Relaxed structures: amorphous SiO2/HfO2 with an oxide layer of 50% Ac and 50% Ga

Each slab has the added oxide between SiO2 below and HfO2 above. Learned potentials melted, quenched and relaxed it. DFT then relaxed only its middle, for up to 12 steps.

A slab (Ac4Ga4Hf24O108Si24), relaxed in r2SCAN:
164
Lattice="10.5 0 0 0 10.5 0 0 0 29" pbc="T T F"
O 4.816 9.271 5.075
O 5.303 1.534 5.202
O 2.946 6.941 5.299
O 7.318 10.379 5.287
O 1.127 8.597 5.389
O 5.71 4.229 5.503
Si 5.718 0.02 5.649
O 1.994 0.681 5.719
O 5.503 6.865 5.783
Si 4.252 7.87 5.791
O 0.053 6.23 5.866
O 3.381 3.003 6.05
O 7.854 5.862 6.001
Si 1.434 7.113 5.984
O 9.991 10.393 5.993
Si 5.011 2.874 6.084
O 0.699 2.908 6.159
Si 1.025 9.971 6.218
Si 8.499 0.38 6.299
O 8.59 2.023 6.276
Si 6.28 5.552 6.29
Si 2.096 2.129 6.475
Si 9.253 5.872 6.834
Si 9.8 2.844 7.006
O 5.594 0.103 7.272
O 3.852 8.416 7.258
O 9.397 4.352 7.372
O 5.571 2.79 7.628
O 1.685 7.072 7.604
O 1.512 9.627 7.748
O 8.112 10.235 7.742
O 6.005 5.307 7.891
O 2.183 1.842 8.079
O 9.069 6.907 8.097
Si 2.499 8.381 8.14
O 10.091 1.973 8.343
Si 6.66 10.375 8.454
Si 5.738 3.947 8.767
O 6.26 8.966 9.1
Si 0.971 1.736 9.184
O 6.515 1.031 9.548
O 4.348 3.954 9.609
Si 9.257 7.233 9.691
O 2.973 8.254 9.701
O 6.94 3.785 9.835
O 10.278 8.476 9.799
O 0.964 0.321 9.988
O 1.13 2.841 10.352
O 9.745 5.907 10.494
O 7.922 7.65 10.545
Si 6.576 8.518 10.601
Si 10.278 9.862 10.684
O 8.904 0.129 10.835
Si 3.724 7.487 10.935
O 3.419 5.904 11.023
O 5.383 7.468 10.955
Si 6.008 0.886 11.079
Si 4.012 4.401 11.118
O 4.472 1.121 11.264
Si 6.901 3.652 11.45
O 6.434 9.844 11.58
O 6.889 2.07 11.9
Si 1.338 3.179 11.937
O 5.473 4.376 11.931
O 2.925 3.623 12.002
Si 9.557 5.31 11.995
O 8.166 4.41 12.093
O 0.307 9.594 12.189
O 0.327 4.378 12.304
O 3.392 8.143 12.341
Ac 2.619 10.469 12.28
O 1.145 1.972 12.975
O 9.513 6.436 13.13
Ac 8.76 0.231 13.285
O 7.96 8.556 13.565
Ac 5.11 6.691 13.746
Si 8.706 7.319 14.242
O 3.295 0.242 14.519
O 7.471 6.357 14.75
O 6.167 0.782 14.854
O 10.303 0.043 15.228
O 3.33 6.314 15.297
O 4.871 8.367 15.287
O 5.466 4.605 15.379
Ga 4.777 10.185 15.429
O 9.627 7.701 15.508
Ac 1.726 1.633 15.679
Hf 5.97 2.41 15.928
Ga 7.1 5.15 15.999
O 4.042 2.739 16.122
O 7.851 3.424 16.053
O 1.733 3.993 16.245
Hf 3.605 4.745 16.534
Hf 10.329 9.185 16.631
Hf 3.437 7.824 16.765
O 1.738 9.196 17.019
O 4.19 9.827 17.19
O 6.267 1.545 17.618
O 10.222 2.632 17.639
O 2.055 6.286 17.579
O 4.651 6.395 17.696
Ga 8.546 3.696 17.805
O 7.092 5.142 17.811
O 9.398 0.056 17.883
O 9.734 5.201 18.033
O 2.591 1.521 18.111
Hf 1.002 4.22 18.088
O 3.043 4.258 18.603
O 9.695 8.159 18.558
O 6.892 8.243 18.793
Ga 8.269 9.391 18.848
Hf 2.957 10.139 18.785
O 3.248 8.181 19.017
Hf 6.314 6.423 19.179
O 8.206 2.739 19.347
Hf 10.058 1.489 19.403
Hf 2.987 6.294 19.431
Hf 9.786 6.504 19.55
Hf 6.392 1.754 19.559
Hf 3.12 2.499 19.765
O 1.034 2.955 19.778
O 5.016 3.067 19.795
O 1.123 0.172 19.943
O 4.421 0.487 19.941
O 1.085 5.665 19.995
O 8.078 0.256 20.058
O 8.056 5.772 20.084
O 4.725 5.69 20.151
O 2.871 1.545 21.675
O 6.367 1.541 21.676
O 9.871 1.54 21.681
O 2.873 6.794 21.683
O 6.369 6.791 21.685
O 9.868 6.79 21.685
O 2.866 4.268 21.877
O 6.367 4.267 21.877
O 9.872 4.264 21.876
O 2.867 9.519 21.88
O 6.37 9.513 21.875
O 9.868 9.515 21.872
Hf 1.117 0.131 22.162
Hf 4.62 0.128 22.163
Hf 8.118 0.13 22.162
Hf 1.119 5.379 22.169
Hf 4.617 5.381 22.17
Hf 8.12 5.38 22.167
Hf 2.868 2.792 23.262
Hf 6.367 2.793 23.26
Hf 9.869 2.794 23.263
Hf 2.868 8.044 23.267
Hf 6.37 8.042 23.267
Hf 9.869 8.047 23.264
O 1.126 1.498 23.635
O 4.62 1.498 23.634
O 8.111 1.502 23.632
O 4.619 6.748 23.644
O 1.125 6.751 23.639
O 8.12 6.75 23.64
O 1.117 3.938 23.695
O 4.614 3.939 23.691
O 8.12 3.941 23.687
O 1.114 9.192 23.689
O 4.62 9.188 23.688
O 8.119 9.192 23.688

A slab (Ac4Ga4Hf24O108Si24), relaxed in r2SCAN:
164
Lattice="10.5 0 0 0 10.5 0 0 0 29" pbc="T T F"
O 3.835 1.949 5.125
O 5.42 7.312 5.124
O 4.566 9.791 5.207
O 7.179 9.641 5.285
O 4.214 4.76 5.372
O 2.009 0.063 5.558
O 0.617 8.298 5.615
O 9.753 10.49 5.617
O 2.869 7.014 5.663
Si 5.799 8.831 5.69
Si 3.579 0.453 5.768
O 0.619 5.64 5.751
Si 4.319 6.324 5.867
O 7.817 1.751 5.974
Si 3.627 3.347 5.971
Si 8.202 0.136 6.097
O 2.006 3.444 6.148
Si 0.658 9.84 6.113
Si 1.352 7.005 6.211
O 9.778 3.491 6.259
Si 0.667 4.243 6.581
Si 8.435 2.931 6.959
O 3.978 0.544 7.346
O 5.976 8.555 7.283
O 4.425 3.103 7.367
O 7.401 4.099 7.482
O 4.625 6.351 7.47
O 0.725 9.852 7.722
O 8.092 10.269 7.692
O 1.272 7.04 7.845
Si 4.677 1.736 8.205
O 0.771 4.534 8.18
O 8.822 2.155 8.326
Si 5.634 7.336 8.296
O 6.238 1.427 8.529
Si 7.788 0.97 8.74
O 6.863 6.361 8.745
Si 7.149 4.792 8.927
Si 1.193 5.878 9.006
Si 1.494 10.059 9.094
O 2.932 9.32 9.16
O 1.299 1.194 9.351
O 3.87 1.812 9.582
O 5.15 8.091 9.639
O 8.522 4.776 9.723
O 5.971 4.035 9.776
O 2.601 5.819 9.822
O 0.131 6.149 10.171
O 8.044 0.604 10.283
Si 3.963 8.9 10.359
O 0.931 9.752 10.646
Si 1.02 0.904 10.931
Si 9.275 5.623 10.887
Si 3.915 1.379 11.126
O 4.378 10.281 11.171
Si 5.472 4.024 11.334
Si 3.103 6.16 11.342
O 3.355 7.817 11.422
O 8.547 6.912 11.467
O 4.446 5.255 11.557
O 2.374 1.337 11.733
O 10.204 1.281 11.718
Si 8.642 0.754 11.792
O 4.83 2.559 11.772
O 9.431 4.395 11.978
O 6.776 4.287 12.257
O 2.075 5.881 12.525
O 8.015 2.039 12.571
O 8.425 9.88 12.562
Si 8.211 3.639 12.76
Ga 8.243 8.105 12.832
O 6.582 7.308 13.363
Ac 2.125 9.53 13.933
Ga 7.691 5.939 14.168
O 9.079 7.159 14.242
O 3.462 1.075 14.301
O 8.335 4.159 14.28
Ga 2.257 5.397 14.261
O 4.303 8.987 14.55
O 2.335 3.611 14.686
O 0.998 1.236 14.991
Hf 5.316 7.332 15.008
O 10.266 9.358 14.98
Si 2.417 2.058 15.072
O 3.668 6.141 15.183
O 0.85 5.91 15.344
O 6.443 5.64 15.449
Hf 10.413 7.527 15.992
Ac 5.186 0.19 16.062
O 6.567 8.515 16.076
O 1.836 8.518 16.248
Hf 10.149 0.351 16.283
O 8.51 1.47 16.494
O 2.923 1.973 16.611
Ac 7.897 4.525 16.96
O 8.851 6.845 17.096
Ac 2.26 4.855 17.396
O 9.296 9.433 17.535
O 4.321 9.045 17.69
O 0.96 0.023 17.897
O 0.773 2.921 17.947
O 0.799 6.844 17.925
Hf 7.505 8.231 17.871
O 6.607 2.831 18.049
O 6.436 6.491 18.069
Ga 7.663 1.294 18.171
Hf 2.407 8.495 18.184
O 6.733 10.202 18.154
O 4.488 1.246 18.389
Hf 2.409 1.481 18.549
O 3.393 6.716 18.728
O 3.331 3.358 19.076
O 9.074 4.75 19.118
O 9.072 1.315 19.349
Hf 5.21 2.913 19.544
Hf 10.112 6.506 19.53
Hf 10.101 9.91 19.483
O 2.972 10.103 19.454
Hf 4.999 10.103 19.499
Hf 10.258 3.126 19.623
Hf 5.172 6.541 19.554
O 8.873 8.177 19.631
O 6.021 8.315 19.988
O 0.965 8.39 19.956
O 1.029 1.428 20.126
O 5.933 4.756 20.062
O 0.908 4.856 20.072
O 6.164 1.237 20.186
O 10.22 3.046 21.721
O 4.966 3.062 21.719
O 10.224 6.549 21.722
O 4.969 6.552 21.72
O 4.967 10.05 21.712
O 10.217 10.055 21.715
O 2.244 3.056 21.919
O 7.494 3.056 21.914
O 7.499 6.55 21.909
O 2.247 6.553 21.915
O 2.244 10.055 21.907
O 7.491 10.051 21.918
Hf 1.129 1.304 22.201
Hf 6.382 1.304 22.201
Hf 1.131 4.804 22.206
Hf 6.378 4.804 22.204
Hf 1.132 8.304 22.199
Hf 6.38 8.299 22.2
Hf 3.715 3.055 23.305
Hf 8.965 3.051 23.303
Hf 8.964 6.55 23.302
Hf 3.717 6.554 23.305
Hf 3.715 10.053 23.295
Hf 8.967 10.051 23.3
O 2.568 1.302 23.726
O 5.008 1.305 23.668
O 7.819 1.304 23.728
O 10.258 1.299 23.674
O 2.568 4.807 23.736
O 5.009 4.807 23.679
O 7.817 4.804 23.73
O 10.258 4.799 23.676
O 2.568 8.308 23.726
O 5.009 8.304 23.672
O 7.818 8.297 23.728
O 10.259 8.306 23.669

A slab (Ac4Ga4Hf24O108Si24), relaxed in r2SCAN:
164
Lattice="10.5 0 0 0 10.5 0 0 0 29" pbc="T T F"
O 3.696 0.195 5.235
O 1.957 2.213 5.273
O 0.95 10.071 5.322
O 6.264 9.827 5.435
O 7.103 7.134 5.609
O 8.821 9.131 5.618
Si 2.177 0.62 5.695
O 6.562 4.452 5.703
O 9.173 5.46 5.699
O 1.336 4.87 5.789
O 3.919 3.954 6.048
O 0.394 7.495 5.95
Si 5.102 0.3 6.091
Si 2.313 3.588 6.139
Si 7.601 5.665 6.146
Si 7.304 8.705 6.063
Si 10.387 9.056 6.106
O 5.554 1.892 6.211
Si 0.138 5.901 6.3
Si 5.445 3.518 6.505
O 2.238 0.575 7.304
O 10.259 9.547 7.649
O 4.855 10.169 7.576
O 2.057 3.175 7.687
O 6.982 8.707 7.677
O 7.612 5.646 7.768
O 0.058 5.784 7.914
O 5.776 3.847 8.095
Si 1.889 1.726 8.371
Si 5.565 8.991 8.441
O 4.657 7.613 8.481
O 0.335 1.472 8.767
Si 6.919 4.729 8.899
O 2.55 5.933 8.867
Si 10.296 10.442 8.977
Si 0.977 5.737 9.211
O 8.235 3.772 9.433
O 2.883 1.7 9.615
Si 3.626 6.966 9.575
O 8.916 0.078 9.85
O 0.47 4.394 9.932
O 5.409 9.665 9.887
O 0.795 9.679 9.979
O 2.812 8.261 10.058
O 6.549 5.508 10.235
O 0.574 6.944 10.277
Si 9.477 3.979 10.477
Si 1.363 8.399 10.712
O 4.127 6.248 10.931
Si 3.288 2.181 11.109
O 3.694 3.734 11.244
Si 4.849 10.222 11.31
O 4.697 1.358 11.361
O 9.877 2.766 11.432
O 9.008 5.32 11.362
Si 8.794 0.12 11.5
Si 7.361 5.496 11.676
O 1.948 2 12.018
Si 3.58 5.15 12.026
O 8.57 9.043 12.024
O 3.41 9.895 12.02
O 10.293 0.395 12.157
O 7.72 1.004 12.236
O 5.922 9.416 12.192
O 7.064 6.956 12.262
O 1.095 8.204 12.282
Si 0.368 1.918 12.44
Ga 0.467 6.391 12.362
O 2.041 5.475 12.472
O 6.934 4.269 12.591
Si 7.155 8.504 12.655
O 4.415 5.19 13.421
Si 3.34 9.939 13.69
O 10.055 6.572 13.879
O 0.094 2.3 13.953
O 3.753 8.399 14.091
Ga 6.026 4.491 14.169
O 7.083 8.759 14.236
O 1.97 0.011 14.253
O 4.695 0.145 14.347
Ac 10.373 9.232 14.375
Ac 6.99 1.123 14.561
Ga 5.379 8.908 15.034
O 7.237 5.612 15.08
O 5.814 3.058 15.309
Ac 2.873 6.452 15.263
O 0.973 5.011 15.634
Hf 9.62 5.832 15.769
O 8.776 0.027 15.876
O 8.957 7.744 16.003
Ac 1.038 2.7 16.074
O 1.323 8.269 16.108
O 4.98 7.498 16.199
O 9.214 3.926 16.449
O 4.518 4.972 16.382
Ga 6.158 5.998 16.476
O 6.168 9.659 16.588
Hf 8.157 9.111 17.126
Hf 5.053 3.363 17.43
O 3.362 2.212 17.584
O 10.373 6.521 17.704
O 6.668 1.925 17.768
O 6.841 4.536 17.775
O 6.862 7.12 17.822
O 10.098 1.882 17.86
Hf 8.386 3.056 18.036
Hf 1.127 8.293 18.04
O 3.149 7.432 18.073
Hf 5.176 8.415 18.139
O 9.828 9.416 18.369
O 1.714 10.164 18.727
O 7.039 9.411 18.927
O 4.575 10.14 18.947
O 4.641 4.618 19.045
O 1.588 4.73 19.133
Hf 3.157 1.08 19.255
Hf 10.379 0.641 19.359
Hf 6.476 0.701 19.43
Hf 3.18 5.875 19.429
Hf 6.945 5.854 19.439
O 8.708 4.414 19.464
Hf 10.35 5.666 19.48
O 8.405 1.586 19.786
O 5.134 7.147 19.844
O 4.925 1.977 19.924
O 8.511 6.947 19.943
O 1.302 7.224 19.905
O 1.413 1.878 19.954
O 3.198 0.694 21.541
O 6.702 0.694 21.541
O 10.201 0.693 21.542
O 3.205 5.945 21.541
O 6.707 5.944 21.538
O 10.202 5.943 21.54
O 3.206 3.221 21.741
O 6.708 3.223 21.738
O 10.205 3.222 21.739
O 3.205 8.473 21.735
O 6.704 8.472 21.733
O 10.205 8.471 21.735
Hf 1.454 2.11 22.027
Hf 4.957 2.111 22.025
Hf 8.455 2.109 22.027
Hf 1.455 7.36 22.022
Hf 4.954 7.36 22.021
Hf 8.455 7.36 22.02
Hf 3.206 4.696 23.127
Hf 6.708 4.699 23.125
Hf 10.205 4.696 23.127
Hf 3.204 9.947 23.125
Hf 6.703 9.944 23.124
Hf 10.203 9.946 23.125
O 1.452 0.741 23.499
O 4.952 0.742 23.497
O 8.453 0.742 23.502
O 1.456 5.991 23.496
O 4.957 5.992 23.494
O 8.455 5.995 23.498
O 1.454 8.8 23.547
O 4.955 8.8 23.548
O 8.452 8.801 23.544
O 1.454 3.549 23.555
O 4.959 3.552 23.552
O 8.456 3.553 23.552

A slab (Ac4Ga4Hf24O108Si24), relaxed in r2SCAN:
164
Lattice="10.5 0 0 0 10.5 0 0 0 29" pbc="T T F"
O 8.274 3.358 5.112
O 6.327 1.685 5.193
O 5.627 4.313 5.427
O 10.084 5.055 5.521
O 4.597 10.316 5.553
O 1.891 0.118 5.652
Si 6.782 3.162 5.684
O 0.167 2.249 5.826
Si 9.652 3.538 5.968
O 1.067 7.062 5.974
O 9.02 7.674 5.993
O 9.786 10.264 5.953
Si 5.993 0.391 6.121
O 7.184 9.766 6.056
O 3.271 8.268 6.193
O 3.303 5.57 6.269
Si 10.114 6.482 6.331
Si 3.222 9.884 6.274
Si 0.534 0.724 6.356
Si 8.67 9.215 6.484
Si 4.653 4.762 6.693
Si 2.508 6.942 6.686
O 6.888 3.154 7.312
O 4.352 3.371 7.529
O 5.704 0.952 7.645
O 9.363 3.619 7.551
O 5.41 5.811 7.659
O 3.261 10.345 7.825
O 9.987 6.098 7.923
O 0.81 0.624 7.985
Si 5.638 2.513 8.118
O 8.748 9.251 8.105
O 2.224 7.022 8.278
Si 9.175 4.836 8.59
O 6.569 7.898 8.603
Si 2.168 0.381 8.875
O 7.698 5.417 8.854
Si 6.348 6.304 8.859
Si 7.673 8.877 9.239
O 3.052 1.74 9.393
O 6.07 2.344 9.658
Si 1.795 6.7 9.842
O 9.764 4.444 10.019
O 1.723 5.072 10.008
O 7.18 10.256 9.952
O 5.555 5.949 10.21
O 0.388 7.476 10.191
O 8.307 7.908 10.337
O 2.203 10.32 10.434
Si 6.3 0.992 10.523
Si 0.677 4.02 10.732
O 4.861 0.423 10.926
Si 3.362 1.082 10.862
O 0.772 2.46 10.892
O 2.738 7.335 11.012
Si 9.667 7.82 11.177
Si 5.492 5.278 11.682
O 7.25 1.45 11.835
O 6.174 3.798 11.75
O 9.71 9.293 11.913
O 4.022 5.076 12.221
O 9.412 6.619 12.227
O 3.051 1.753 12.256
O 0.598 4.625 12.317
O 8.671 3.831 12.388
Si 7.283 2.996 12.558
O 6.421 6.223 12.636
Si 2.887 7.695 12.597
Ac 0.847 0.764 12.741
Ga 8.164 10.036 12.675
Si 9.617 5.117 12.793
O 4.47 7.97 12.827
O 6.957 8.806 12.959
O 2.094 9.021 13.212
Si 5.947 7.617 13.343
O 2.271 6.631 13.714
O 8.82 0.5 13.992
Ac 2.874 4.179 13.982
O 7.02 2.874 14.15
O 9.379 5.314 14.374
O 1.393 2.257 14.568
O 6.138 7.34 14.926
Ga 2.027 8.117 14.994
Ga 8.188 4.032 15.087
O 9.345 2.719 15.484
Ac 8.557 7.396 15.811
O 0.435 8.38 15.832
Hf 8.05 1.09 15.854
O 3.546 8.156 15.896
O 4.193 5.207 16.042
Ga 4.847 6.992 16.241
O 7.506 5.142 16.329
Hf 0.625 2.054 16.358
O 7.22 9.832 16.422
O 9.698 0.494 16.698
O 1.711 0.505 16.973
O 7.163 2.452 17.216
O 1.849 3.444 17.241
O 4.512 2.302 17.418
Hf 3.948 4.131 17.731
Hf 0.437 9.493 17.688
O 5.944 7.469 17.775
O 9.658 5.64 17.89
O 9.099 8.394 17.956
O 9.673 3.055 18.069
Hf 7.933 4.308 18.128
O 2.21 8.713 18.259
Hf 6.838 9.425 18.351
O 5.693 4.792 18.536
O 2.603 5.51 18.546
Hf 0.72 4.464 18.681
O 5.255 0.06 18.775
Hf 5.955 1.958 18.882
O 7.796 0.538 19.068
O 0.303 0.42 19.182
Ac 2.808 0.799 19.204
Hf 9.37 7.057 19.51
Hf 2.241 7.231 19.546
Hf 9.392 1.674 19.61
O 7.803 5.72 19.605
Hf 5.93 6.515 19.656
O 4.254 2.804 19.845
O 7.612 3.003 19.838
O 7.402 8.15 19.92
O 0.442 8.38 19.932
O 0.65 2.984 20.003
O 0.573 5.977 19.969
O 4.179 7.577 20
O 2.355 4.636 21.57
O 5.857 4.641 21.571
O 9.348 4.641 21.572
O 2.355 9.885 21.565
O 5.856 9.889 21.567
O 9.347 9.89 21.566
O 2.358 2.11 21.761
O 5.86 2.112 21.766
O 9.358 2.114 21.764
O 2.358 7.359 21.763
O 5.858 7.362 21.767
O 9.356 7.362 21.764
Hf 0.608 8.474 22.048
Hf 4.109 8.475 22.049
Hf 0.608 3.225 22.052
Hf 4.108 3.226 22.052
Hf 7.608 3.23 22.055
Hf 7.607 8.479 22.052
Hf 2.358 0.638 23.148
Hf 5.859 0.639 23.152
Hf 9.357 0.64 23.151
Hf 2.358 5.889 23.153
Hf 5.859 5.89 23.156
Hf 9.356 5.891 23.155
O 0.607 4.595 23.523
O 4.108 4.595 23.526
O 7.605 4.597 23.534
O 0.605 9.844 23.518
O 4.107 9.844 23.52
O 7.606 9.846 23.528
O 0.609 1.786 23.577
O 4.107 1.785 23.578
O 7.609 1.787 23.579
O 0.608 7.037 23.578
O 4.107 7.037 23.58
O 7.609 7.038 23.581

A slab (Ac4Ga4Hf24O108Si24), relaxed in r2SCAN:
164
Lattice="10.5 0 0 0 10.5 0 0 0 30" pbc="T T F"
O 10.432 10.447 5.387
O 2.629 0.649 5.488
O 0.204 5.222 5.485
O 7.85 9.579 5.51
O 2.8 4.302 5.605
O 0.784 2.546 5.665
O 5.471 4.987 5.717
O 8.093 5.905 5.676
O 9.876 7.841 5.839
O 6.049 7.687 5.87
O 5.212 10.276 5.884
Si 1.084 0.961 5.969
Si 1.238 4.073 6.066
Si 9.383 9.387 6.08
O 4.524 2.376 6.2
Si 6.55 6.152 6.183
Si 9.622 6.257 6.186
Si 4.257 4.004 6.3
Si 6.425 9.243 6.268
Si 4.026 0.804 6.356
O 1.032 0.646 7.556
O 1.184 4.244 7.678
O 9.28 9.691 7.685
O 6.723 6.075 7.778
O 9.85 6.064 7.804
O 3.598 0.367 7.89
O 4.113 4.438 7.857
O 6.734 9.429 7.87
Si 8.024 10.09 8.634
Si 2.177 0.593 8.679
O 7.815 1.216 8.724
Si 0.467 5.274 8.698
O 4.471 6.938 8.788
O 5.628 2.714 9.004
Si 4.011 3.325 9.144
O 1.506 6.395 9.097
O 2.782 2.162 9.21
Si 5.999 6.608 9.151
O 7.996 3.635 9.489
Si 7.066 2.334 9.567
Ga 3.161 6.112 9.663
O 6.464 8.072 9.844
O 2.001 9.938 9.832
O 10.464 4.476 9.989
O 8.4 9.898 10.232
O 3.636 4.404 10.334
O 6.209 5.671 10.457
Si 8.973 4.264 10.582
Si 2.648 8.957 11.024
O 4.237 9.353 11.021
O 7.082 1.671 11.091
O 8.552 5.76 11.069
O 2.804 7.321 11.115
Si 5.665 8.609 11.127
Si 7.761 0.209 11.506
O 9.186 3.453 11.928
Si 7.096 6.041 11.949
O 6.486 9.765 11.916
O 5.844 7.375 12.204
O 1.798 9.367 12.383
O 8.451 0.37 12.927
O 6.398 4.843 12.866
Ac 10.431 5.467 13.098
Ac 4.023 5.861 13.136
O 8.093 6.799 13.146
Ac 7.641 2.748 13.665
O 1.937 7.084 13.731
O 2.222 4.126 13.811
Si 1.573 8.643 13.837
Ac 7.219 8.738 14.208
O 9.674 3.736 14.467
O 0.076 8.649 14.532
O 4.92 7.858 14.719
O 2.557 9.455 14.905
O 2.905 1.719 15.015
O 6.058 1.535 15.12
Si 2.706 3.352 15.112
O 4.175 4.13 15.469
Si 2.77 0.316 15.829
O 0.036 5.836 15.839
Ga 10.339 4.013 16.11
Hf 10.113 7.635 16.225
O 8.186 7.51 16.255
Si 5.815 0.709 16.442
O 1.701 3.514 16.418
O 4.319 10.389 16.363
Hf 4.133 8.074 16.461
O 6.948 10.033 16.604
O 2.616 6.84 16.68
Si 4.994 4.695 16.787
O 5.352 6.296 16.779
O 1.66 0.214 16.973
O 6.447 4.073 17.045
O 9.239 3.077 17.141
O 5.973 1.471 17.902
Hf 7.09 6.841 17.979
O 3.972 4.498 18.053
O 0.157 7.877 18.129
O 5.477 8.468 18.078
O 3.439 1.593 18.284
Hf 7.702 3.008 18.301
Hf 2.253 3.223 18.483
O 8.405 5.354 18.468
O 2.863 8.722 18.472
Ga 7.245 10.06 18.506
O 8.386 1.036 18.601
Hf 1.936 6.83 18.553
Ga 2.184 0.054 18.79
O 1.006 4.879 18.79
O 8.08 8.421 18.837
O 1.004 1.94 19.228
O 6.043 3.32 19.735
Hf 4.84 1.583 19.762
O 6.112 6.406 19.761
Hf 4.489 8.577 19.813
O 3.532 6.67 19.852
Hf 9.815 1.247 20.014
O 9.036 3.199 20.019
Hf 4.749 4.921 20.016
Hf 9.774 5.16 19.986
Hf 9.761 8.419 20.088
O 0.839 10.046 20.064
O 6.158 10.307 20.081
O 3.639 10.403 20.172
O 3.349 3.244 20.289
O 0.801 6.854 20.335
O 8.902 10.119 20.758
O 8.839 6.745 20.945
O 5.335 8.372 21.719
O 0.151 1.517 21.937
O 0.194 4.745 21.857
O 5.327 5.134 21.932
O 5.431 1.504 22.034
O 2.697 5.007 22.036
O 2.619 8.469 21.977
O 2.636 1.351 22.122
O 0.187 8.501 22.052
Hf 1.796 3.215 22.264
O 7.891 4.708 22.326
Hf 1.59 6.67 22.282
Hf 1.508 10.165 22.347
Hf 6.623 10.164 22.27
Hf 6.832 6.534 22.453
O 7.867 8.56 22.497
O 7.942 1.075 22.922
Hf 6.744 3.013 23.412
Hf 4.106 8.442 23.391
Hf 9.47 4.893 23.51
Hf 4.226 5.143 23.545
Hf 9.528 8.235 23.548
Hf 4.158 1.256 23.644
Hf 9.703 1.556 23.643
O 3.382 3.22 23.714
O 0.467 3.219 23.79
O 5.455 6.972 23.827
O 5.402 9.979 23.84
O 0.276 6.645 23.852
O 2.963 6.76 23.881
O 8.336 6.585 23.971
O 2.852 10.102 23.953
O 10.375 10.13 23.996
O 5.915 4.498 24.331
O 8.554 3.165 24.352
O 5.684 1.946 24.652

A slab (Ac4Ga4Hf24O108Si24), relaxed in r2SCAN:
164
Lattice="10.5 0 0 0 10.5 0 0 0 29" pbc="T T F"
O 8.019 7.15 5.133
O 6.321 9.27 5.238
O 5.318 6.712 5.384
O 4.869 4.063 5.525
O 8.17 0.663 5.588
Si 6.573 7.713 5.711
O 5.598 1.404 5.76
O 0.346 6.641 5.78
O 3.066 2.214 5.938
Si 6.651 0.181 6.025
O 2.818 5.676 6.031
Si 4.449 5.534 6.125
O 0.367 1.914 6.176
Si 9.285 6.987 6.171
Si 4.62 2.615 6.258
O 8.524 3.012 6.357
Si 9.27 1.555 6.453
O 1.88 10.378 6.503
Si 1.857 1.486 6.735
Si 1.638 6.504 6.782
O 9.398 8.479 6.824
O 8.886 5.684 7.053
O 2.342 7.92 7.101
O 6.735 7.722 7.33
Si 8.494 4.187 7.47
O 6.513 10.289 7.623
O 4.791 5.529 7.72
Si 1.972 9.331 7.736
O 9.37 0.597 7.776
O 4.869 2.918 7.859
Si 9.541 9.507 8.079
O 7.057 4.287 8.17
O 1.124 5.967 8.248
O 2.27 1.735 8.323
Si 6.81 8.898 8.44
O 9.59 3.572 8.498
Si 5.484 4.293 8.515
O 0.569 9.319 8.573
O 3.149 9.835 8.728
O 8.337 9.036 9.088
Si 2.593 0.703 9.572
O 5.743 8.796 9.615
Si 1.058 6.16 9.85
Si 9.712 3.844 10.106
O 5.566 4.225 10.133
O 10.407 7.193 10.162
O 1.108 0.458 10.399
O 0.51 4.741 10.454
O 2.498 6.585 10.528
O 8.271 4.392 10.68
O 3.534 1.054 10.791
O 9.996 2.498 10.909
O 7.031 2.071 10.965
Si 6.821 3.7 11.059
Si 5.898 8.663 11.227
O 8.941 0.225 11.339
Si 10.433 1.048 11.366
O 7.084 7.653 11.5
O 4.354 8.34 11.748
Ac 9.328 8.21 11.797
Si 7.485 0.856 11.92
Si 2.972 7.39 11.874
O 6.391 10.14 11.885
O 1.826 8.39 12.385
O 6.431 3.946 12.581
Ac 2.719 0.113 12.852
O 0.449 0.873 12.857
O 3.315 6.248 12.999
O 7.839 1.292 13.471
O 6.121 6.814 13.82
Ga 6.17 5.026 13.943
O 8.538 8.08 14.208
Si 3.367 5.781 14.531
Si 7.046 7.724 14.739
O 4.571 4.69 14.787
O 4.026 1.078 14.909
Ga 7.94 2.512 14.912
O 2.104 4.795 14.927
O 7.62 4.33 14.983
O 6.431 9.21 15.063
O 0.94 10 15.099
Ac 9.036 10.214 15.391
O 3.35 6.969 15.626
O 9.571 2.119 15.756
O 6.737 1.522 16
Hf 5.216 10.49 16.009
O 9.995 6.152 16.181
O 7.152 6.871 16.16
Ga 1.02 5.233 16.281
Ga 8.332 5.337 16.37
O 3.285 9.585 16.404
Ac 3.521 2.971 16.457
Si 1.709 9.953 16.463
O 1.128 3.663 17.266
O 1.226 8.716 17.45
O 1.363 0.746 17.475
Hf 3.435 7.667 17.515
O 8.429 3.621 17.593
O 5.482 3.729 17.59
O 5.304 8.884 17.573
O 8.629 8.697 17.709
O 5.022 0.999 17.807
Hf 10.159 2.29 17.807
O 1.667 6.226 17.807
O 8.537 0.933 17.907
O 4.948 6.396 17.991
Hf 6.753 2.23 18.113
O 8.457 6.16 18.128
Hf 10.227 7.393 18.207
Hf 6.751 7.463 18.219
O 3.255 3.685 18.971
O 3.226 8.871 19.199
Hf 4.974 4.815 19.326
O 10.268 3.6 19.429
Hf 1.653 4.777 19.373
Hf 8.568 10.034 19.375
Hf 1.556 10.142 19.415
Hf 4.949 10.122 19.366
Hf 8.506 4.667 19.49
O 6.805 8.918 19.608
O 10.336 8.868 19.611
O 10.364 0.931 19.722
O 6.816 3.578 19.695
O 6.73 0.916 19.782
O 6.718 6.149 19.849
O 10.338 6.152 19.813
O 3.232 0.781 19.883
O 3.239 6.026 19.918
O 1.525 4.971 21.497
O 5.021 4.973 21.5
O 8.53 4.975 21.499
O 1.52 10.222 21.492
O 5.03 10.223 21.493
O 8.525 10.225 21.492
O 1.529 2.251 21.68
O 5.024 2.251 21.685
O 8.526 2.251 21.685
O 1.526 7.497 21.69
O 5.025 7.499 21.687
O 8.524 7.5 21.688
Hf 3.275 1.133 21.971
Hf 6.775 1.134 21.973
Hf 10.277 1.131 21.972
Hf 3.275 6.38 21.982
Hf 6.774 6.383 21.979
Hf 10.275 6.381 21.982
Hf 1.528 3.715 23.078
Hf 5.024 3.716 23.08
Hf 8.528 3.716 23.078
Hf 1.525 8.966 23.076
Hf 5.026 8.968 23.076
Hf 8.525 8.971 23.077
O 3.273 10.257 23.439
O 6.777 10.263 23.448
O 10.274 10.261 23.447
O 3.275 2.563 23.505
O 6.775 2.569 23.501
O 10.279 2.566 23.499
O 3.271 5.007 23.456
O 6.775 5.01 23.45
O 10.28 5.009 23.456
O 3.277 7.817 23.508
O 6.774 7.82 23.505
O 10.273 7.819 23.505
